Relaxed crystal structures

SbI3 (R-3), relaxed in PBE:
{"group": "R-3", "cell": {"a": 7.674, "c": 23.211}, "sites": [["Sb", "6c", 0, 0, 0.167], ["I", "18f", 0.0208, 0.3342, 0.9103]]}

LuI3 (R-3), relaxed in PBE:
{"group": "R-3", "cell": {"a": 7.576, "c": 23.436}, "sites": [["Lu", "6c", 0, 0, 0.1667], ["I", "18f", 0.0238, 0.3334, 0.9076]]}

LuBr3 (R-3), relaxed in PBE:
{"group": "R-3", "cell": {"a": 7.095, "c": 21.82}, "sites": [["Lu", "6c", 0, 0, 0.1667], ["Br", "18f", 0.0309, 0.3333, 0.9063]]}

LuCl3 (R-3), relaxed in PBE:
{"group": "R-3", "cell": {"a": 6.808, "c": 20.531}, "sites": [["Lu", "6c", 0, 0, 0.1668], ["Cl", "18f", 0.0385, 0.3332, 0.9054]]}

LuF3 (R-3), relaxed in PBE:
{"group": "R-3", "cell": {"a": 6.054, "c": 15.982}, "sites": [["Lu", "6c", 0, 0, 0.168], ["F", "18f", 0.0662, 0.3313, 0.904]]}

TmBr3 (R-3), relaxed in PBE:
{"group": "R-3", "cell": {"a": 7.141, "c": 21.849}, "sites": [["Tm", "6c", 0, 0, 0.1667], ["Br", "18f", 0.0323, 0.3333, 0.9065]]}

BiF3 (R-3), relaxed in PBE:
{"group": "R-3", "cell": {"a": 6.39, "c": 30.604}, "sites": [["Bi", "6c", 0, 0, 0.1534], ["F", "18f", 0.0744, 0.4047, 0.865]]}

SbF3 (R-3), relaxed in PBE:
{"group": "R-3", "cell": {"a": 6.49, "c": 14.443}, "sites": [["Sb", "6c", 0, 0, 0.1898], ["F", "18f", -0.015, 0.2374, 0.8926]]}

DyBr3 (R-3), relaxed in PBE:
{"group": "R-3", "cell": {"a": 7.262, "c": 21.788}, "sites": [["Dy", "6c", 0, 0, 0.1667], ["Br", "18f", 0.0346, 0.3333, 0.9076]]}
